Relaxed crystal structures

Ra2Hf2Si3O12 (P213), relaxed in r2SCAN:
{"group": "P2_13", "cell": {"a": 10.354}, "sites": [["Ra", "4a", 0.0673, 0.0673, 0.0673], ["Ra", "4a", 0.2977, 0.2977, 0.2977], ["Hf", "4a", 0.5851, 0.5851, 0.5851], ["Hf", "4a", 0.8539, 0.8539, 0.8539], ["Si", "12b", 0.6264, 0.4599, 0.2719], ["O", "12b", 0.6533, 0.5043, 0.4185], ["O", "12b", 0.7595, 0.4811, 0.1927], ["O", "12b", 0.5734, 0.312, 0.2661], ["O", "12b", 0.5229, 0.5527, 0.1977]]}

TlHf2V3O12 (R-3c), relaxed in r2SCAN:
{"group": "R-3c", "cell": {"a": 9.203, "c": 24.876}, "sites": [["Tl", "6b", 0, 0, 0], ["Hf", "12c", 0, 0, 0.1478], ["V", "18e", 0.2841, 0, 0.25], ["O", "36f", 0.1582, 0.9568, 0.1953], ["O", "36f", 0.1903, 0.1632, 0.0966]]}

Hg2Hf7O16 (R-3), relaxed in r2SCAN:
{"group": "R-3", "cell": {"a": 6.345, "c": 26.628}, "sites": [["Hg", "6c", 0, 0, 0.3311], ["Hf", "3a", 0, 0, 0], ["Hf", "18f", -0.0002, 0.3735, 0.8855], ["O", "6c", 0, 0, 0.2283], ["O", "6c", 0, 0, 0.4203], ["O", "18f", 0.0481, 0.297, 0.9572], ["O", "18f", 0.0223, 0.2954, 0.137]]}

Ba2Hf2Si3O12 (P212121), relaxed in r2SCAN:
{"group": "P2_12_12_1", "cell": {"a": 10.207, "b": 10.185, "c": 10.263}, "sites": [["Ba", "4a", 0.0738, 0.0592, 0.063], ["Ba", "4a", 0.2762, 0.3016, 0.3223], ["Hf", "4a", 0.5617, 0.5911, 0.5994], ["Hf", "4a", 0.8719, 0.8367, 0.8462], ["Si", "4a", 0.6358, 0.4766, 0.2707], ["Si", "4a", 0.2561, 0.6148, 0.4561], ["Si", "4a", 0.4498, 0.28, 0.6242], ["O", "4a", 0.636, 0.527, 0.4217], ["O", "4a", 0.785, 0.4865, 0.2128], ["O", "4a", 0.5754, 0.3313, 0.2446], ["O", "4a", 0.5558, 0.5805, 0.1789], ["O", "4a", 0.3788, 0.6685, 0.5409], ["O", "4a", 0.1485, 0.7304, 0.4373], ["O", "4a", 0.3084, 0.5611, 0.3156], ["O", "4a", 0.1782, 0.4927, 0.5254], ["O", "4a", 0.468, 0.4289, 0.6724], ["O", "4a", 0.5066, 0.1767, 0.7295], ["O", "4a", 0.2986, 0.2487, 0.5873], ["O", "4a", 0.5392, 0.2523, 0.4981]]}

Ba2Hf2Ge3O12 (P212121), relaxed in r2SCAN:
{"group": "P2_12_12_1", "cell": {"a": 10.418, "b": 10.415, "c": 10.298}, "sites": [["Ba", "4a", 0.0759, 0.0654, 0.0545], ["Ba", "4a", 0.2753, 0.2993, 0.3177], ["Hf", "4a", 0.5552, 0.5921, 0.6121], ["Hf", "4a", 0.8853, 0.8388, 0.8445], ["Ge", "4a", 0.6404, 0.4683, 0.28], ["Ge", "4a", 0.2534, 0.6134, 0.4539], ["Ge", "4a", 0.436, 0.284, 0.6177], ["O", "4a", 0.6338, 0.5283, 0.4389], ["O", "4a", 0.8001, 0.4883, 0.2257], ["O", "4a", 0.5822, 0.3201, 0.2244], ["O", "4a", 0.5654, 0.5806, 0.177], ["O", "4a", 0.3722, 0.6737, 0.5566], ["O", "4a", 0.1372, 0.7304, 0.4226], ["O", "4a", 0.3227, 0.5529, 0.3117], ["O", "4a", 0.1646, 0.4847, 0.5217], ["O", "4a", 0.455, 0.4372, 0.6787], ["O", "4a", 0.5132, 0.17, 0.7125], ["O", "4a", 0.2759, 0.2451, 0.586], ["O", "4a", 0.5105, 0.2729, 0.4678]]}

BaPbHf2Ge3O12 (P212121), relaxed in r2SCAN:
{"group": "P2_12_12_1", "cell": {"a": 10.567, "b": 10.42, "c": 10.371}, "sites": [["Ba", "4a", 0.0764, 0.0717, 0.0692], ["Pb", "4a", 0.2254, 0.3186, 0.3479], ["Hf", "4a", 0.5623, 0.5903, 0.5987], ["Hf", "4a", 0.8839, 0.839, 0.8467], ["Ge", "4a", 0.6386, 0.4728, 0.267], ["Ge", "4a", 0.2576, 0.6139, 0.4468], ["Ge", "4a", 0.4408, 0.288, 0.6231], ["O", "4a", 0.6331, 0.5302, 0.4253], ["O", "4a", 0.7953, 0.488, 0.2126], ["O", "4a", 0.5886, 0.316, 0.2342], ["O", "4a", 0.5534, 0.57, 0.1592], ["O", "4a", 0.3852, 0.6665, 0.5376], ["O", "4a", 0.1431, 0.7323, 0.4277], ["O", "4a", 0.311, 0.5503, 0.2993], ["O", "4a", 0.1689, 0.479, 0.5016], ["O", "4a", 0.4612, 0.4417, 0.6808], ["O", "4a", 0.5062, 0.1747, 0.7288], ["O", "4a", 0.2865, 0.2561, 0.5781], ["O", "4a", 0.5512, 0.2623, 0.5012]]}

Ba2Hf2Ge3O12 (P21), relaxed in r2SCAN:
{"group": "P2_1", "cell": {"a": 10.311, "b": 10.436, "c": 10.459, "beta": 91.34}, "sites": [["Ba", "2a", 0.055, 0.07, 0.8122], ["Ba", "2a", 0.3002, 0.272, 0.0396], ["Ba", "2a", 0.5529, 0.4116, 0.6877], ["Ba", "2a", 0.803, 0.1998, 0.4327], ["Hf", "2a", 0.6092, 0.5457, 0.3491], ["Hf", "2a", 0.8413, 0.8665, 0.6001], ["Hf", "2a", 0.0932, 0.9022, 0.1592], ["Hf", "2a", 0.3646, 0.6124, 0.9018], ["Ge", "2a", 0.6302, 0.4252, 0.0283], ["Ge", "2a", 0.2973, 0.6161, 0.2179], ["Ge", "2a", 0.4576, 0.2468, 0.3715], ["Ge", "2a", 0.1172, 0.0328, 0.4661], ["Ge", "2a", 0.7768, 0.841, 0.2892], ["Ge", "2a", 0.9586, 0.2298, 0.1279], ["O", "2a", 0.593, 0.4524, 0.1854], ["O", "2a", 0.7924, 0.4618, 0.9996], ["O", "2a", 0.5637, 0.2721, -0.0007], ["O", "2a", 0.5509, 0.5358, 0.9253], ["O", "2a", 0.4356, 0.6424, 0.3129], ["O", "2a", 0.2325, 0.7677, 0.1874], ["O", "2a", 0.3046, 0.5326, 0.073], ["O", "2a", 0.1821, 0.548, 0.3178], ["O", "2a", 0.5536, 0.3683, 0.4396], ["O", "2a", 0.4003, 0.1289, 0.4745], ["O", "2a", 0.3185, 0.3074, 0.2931], ["O", "2a", 0.5642, 0.1569, 0.2778], ["O", "2a", 0.1842, 0.9715, 0.3276], ["O", "2a", 0.2049, -0.0247, 0.6006], ["O", "2a", 0.0904, 0.1977, 0.4692], ["O", "2a", -0.0379, 0.974, 0.4924], ["O", "2a", 0.942, 0.8276, 0.2606], ["O", "2a", 0.7141, 0.6877, 0.2516], ["O", "2a", 0.721, 0.8949, 0.4367], ["O", "2a", 0.6965, 0.9372, 0.1731], ["O", "2a", 1.0187, 0.0755, 0.1269], ["O", "2a", 1.0085, 0.2906, 0.9812], ["O", "2a", 0.7952, 0.2139, 0.1645], ["O", "2a", 0.0285, 0.3304, 0.2457]]}

Ba2Hf2Ge3O12 (I41/acd), relaxed in r2SCAN:
{"group": "I4_1/acd", "origin": 2, "cell": {"a": 13.08, "c": 12.987}, "sites": [["Ba", "16e", 0.1167, 0, 0.25], ["Hf", "16c", 0, 0, 0], ["Ge", "16e", 0.3702, 0, 0.25], ["Ge", "8a", 0, 0.25, 0.375], ["O", "32g", 0.9507, 0.0374, 0.1488], ["O", "32g", 0.1514, 0.9636, 0.0435], ["O", "32g", 0.0401, 0.1481, 0.9563]]}
